Relaxed structures: P6/mmm Li3N(10-10) on F-43m GaP(110)

3 cells of Li3N(10-10) on 2 of GaP(110), with [0001] along [1-10]; the film is strained by +0.3% and −0.3% in the plane and +0.3% along its normal. The learned potential PET-MAD placed the film on the substrate, for up to three pairs of terminations. DFT then relaxed up to 6 Å on each side of the interface, with the rest of the substrate held and the rest of the film rigid, and the same atoms of each slab alone.

The interface (20 Ga, 72 Li, 24 N and 20 P atoms), relaxed in r2SCAN+rVV10:
136
Lattice="3.8427 0 0 0 10.8689 0 0 0 57.6" pbc="T T F"
P 3.837 1.202 7.291
P 3.837 6.637 7.291
Ga 1.916 2.338 7.891
Ga 1.916 7.773 7.891
Ga 3.842 0.001 9.341
Ga 3.842 5.435 9.341
P 1.919 4.078 9.427
P 1.919 9.512 9.427
P 3.842 1.336 11.318
P 3.842 6.77 11.318
Ga 1.922 2.704 11.355
Ga 1.922 8.138 11.355
Ga 0 0 13.254
P 1.921 4.076 13.254
Ga 0 5.434 13.254
P 1.921 9.51 13.254
P 0 1.359 15.175
Ga 1.921 2.717 15.175
P 0 6.793 15.175
Ga 1.921 8.152 15.175
Ga 0 0 17.097
P 1.921 4.076 17.097
Ga 0 5.434 17.097
P 1.921 9.51 17.097
P 0 1.359 19.018
Ga 1.921 2.717 19.018
P 0 6.793 19.018
Ga 1.921 8.152 19.018
Ga 3.842 5.379 20.87
P 1.921 9.552 20.904
Ga 3.842 0.036 20.989
P 1.921 4.019 20.96
P 3.842 6.878 22.712
Ga 1.921 8.252 22.839
Ga 1.92 2.617 22.892
P 3.842 1.261 23.028
Ga 3.842 5.063 24.079
P 1.921 4.02 24.855
P 1.921 9.311 24.889
Ga 3.842 10.732 25.097
Li 3.841 7.718 25.523
Li 3.842 2.516 26.27
Li 0 5.314 26.688
N 3.842 0.507 26.894
Li 1.92 0.477 26.972
Li 1.92 7.249 27.281
N 3.842 7.184 27.384
Li 3.842 9.242 27.391
Li 1.921 3.789 27.645
N 3.842 3.759 27.751
Li 3.841 1.915 28.425
Li 3.841 5.57 28.738
Li 3.842 7.676 29.366
Li 0.001 3.656 29.648
Li 0 10.787 29.57
N 3.842 1.77 30.548
Li 1.921 1.808 30.554
Li 1.921 9.116 30.617
Li 1.92 5.513 30.659
N 3.842 5.457 30.705
N 3.842 9.146 30.651
Li 3.841 0.029 31.654
Li 3.841 3.652 31.654
Li 3.841 7.275 31.654
Li 3.841 1.841 32.699
Li 3.841 5.463 32.699
Li 3.841 9.086 32.699
Li 1.918 0.029 33.744
N 3.838 0.029 33.745
Li 1.918 3.652 33.744
N 3.838 3.652 33.745
Li 1.918 7.274 33.744
N 3.838 7.275 33.745
Li 3.841 1.841 34.789
Li 3.841 5.463 34.789
Li 3.841 9.086 34.789
Li 3.841 0.029 35.834
Li 3.841 3.652 35.834
Li 3.841 7.275 35.834
Li 1.918 1.84 36.879
N 3.838 1.84 36.88
Li 1.918 5.463 36.879
N 3.838 5.463 36.88
Li 1.918 9.086 36.879
N 3.838 9.086 36.88
Li 3.841 0.029 37.924
Li 3.841 3.652 37.924
Li 3.841 7.275 37.924
Li 3.841 1.841 38.969
Li 3.841 5.463 38.969
Li 3.841 9.086 38.969
Li 1.918 0.029 40.014
N 3.838 0.029 40.015
Li 1.918 3.652 40.014
N 3.838 3.652 40.015
Li 1.918 7.274 40.014
N 3.838 7.275 40.015
Li 3.841 1.841 41.059
Li 3.841 5.463 41.059
Li 3.841 9.086 41.059
Li 3.841 0.029 42.104
Li 3.841 3.652 42.104
Li 3.841 7.275 42.104
Li 1.918 1.84 43.149
N 3.838 1.84 43.15
Li 1.918 5.463 43.149
N 3.838 5.463 43.15
Li 1.918 9.086 43.149
N 3.838 9.086 43.15
Li 3.841 0.029 44.194
Li 3.841 3.652 44.194
Li 3.841 7.275 44.194
Li 3.841 1.841 45.239
Li 3.841 5.463 45.239
Li 3.841 9.086 45.239
Li 1.915 0.027 46.263
N 3.834 0.027 46.264
Li 1.915 3.65 46.263
N 3.834 3.65 46.264
Li 1.915 7.273 46.263
N 3.834 7.273 46.264
Li 3.83 1.837 47.305
Li 3.83 5.46 47.305
Li 3.83 9.083 47.305
Li 3.842 0.024 48.325
Li 3.842 3.647 48.325
Li 3.842 7.27 48.325
Li 1.917 1.835 49.421
N 3.837 1.836 49.364
Li 1.917 5.457 49.421
N 3.837 5.459 49.364
Li 1.917 9.081 49.421
N 3.837 9.082 49.364
Li 3.838 0.021 50.416
Li 3.838 3.645 50.416
Li 3.838 7.267 50.416

The strained slab of P6/mmm Li3N(10-10) alone (72 Li and 24 N atoms), relaxed in r2SCAN+rVV10:
96
Lattice="3.8427 0 0 0 10.8689 0 0 0 38.4" pbc="T T F"
Li 3.841 1.817 7.234
Li 3.841 5.43 7.232
Li 3.841 9.064 7.233
Li 1.919 0.009 8.23
Li 1.92 3.629 8.23
Li 1.919 7.254 8.224
N 3.839 0.014 8.285
N 3.84 3.634 8.283
N 3.84 7.259 8.283
Li 3.84 1.823 9.326
Li 3.84 5.449 9.328
Li 3.84 9.069 9.325
Li 0 0.011 10.341
Li 0.001 3.635 10.34
Li 0 7.259 10.339
Li 1.921 1.824 11.385
N 3.841 1.827 11.382
Li 1.921 5.448 11.386
N 3.841 5.451 11.381
Li 1.921 9.072 11.388
N 3.841 9.073 11.383
Li 0.001 0.016 12.406
Li 0.001 3.639 12.406
Li 0.001 7.262 12.406
Li 0.001 1.827 13.451
Li 0.001 5.45 13.451
Li 0.001 9.073 13.451
Li 1.92 0.015 14.496
N 3.84 0.016 14.496
Li 1.92 3.638 14.496
N 3.84 3.638 14.496
Li 1.92 7.261 14.496
N 3.84 7.261 14.496
Li 0.001 1.827 15.541
Li 0.001 5.45 15.541
Li 0.001 9.073 15.541
Li 0.001 0.016 16.586
Li 0.001 3.639 16.586
Li 0.001 7.262 16.586
Li 1.92 1.827 17.631
N 3.84 1.827 17.632
Li 1.92 5.45 17.631
N 3.84 5.45 17.632
Li 1.92 9.073 17.631
N 3.84 9.073 17.632
Li 0.001 0.016 18.676
Li 0.001 3.639 18.676
Li 0.001 7.262 18.676
Li 0.001 1.827 19.721
Li 0.001 5.45 19.721
Li 0.001 9.073 19.721
Li 1.92 0.015 20.766
N 3.84 0.016 20.767
Li 1.92 3.638 20.766
N 3.84 3.638 20.767
Li 1.92 7.261 20.766
N 3.84 7.261 20.767
Li 0.001 1.827 21.811
Li 0.001 5.45 21.811
Li 0.001 9.073 21.811
Li 0.001 0.016 22.856
Li 0.001 3.639 22.856
Li 0.001 7.262 22.856
Li 1.92 1.827 23.901
N 3.84 1.827 23.902
Li 1.92 5.45 23.901
N 3.84 5.45 23.902
Li 1.92 9.073 23.901
N 3.84 9.073 23.902
Li 0.001 0.016 24.946
Li 0.001 3.639 24.946
Li 0.001 7.262 24.946
Li 0.001 1.827 25.991
Li 0.001 5.45 25.991
Li 0.001 9.073 25.991
Li 1.917 0.014 27.015
N 3.836 0.014 27.016
Li 1.917 3.637 27.015
N 3.836 3.637 27.016
Li 1.917 7.26 27.015
N 3.836 7.26 27.016
Li 3.833 1.824 28.057
Li 3.833 5.447 28.057
Li 3.833 9.07 28.057
Li 0.002 0.011 29.077
Li 0.002 3.634 29.077
Li 0.002 7.257 29.077
N 3.84 1.823 30.116
N 3.84 5.446 30.116
N 3.84 9.069 30.116
Li 1.92 1.821 30.173
Li 1.92 5.444 30.173
Li 1.92 9.067 30.173
Li 3.84 0.008 31.168
Li 3.84 3.631 31.168
Li 3.84 7.254 31.168
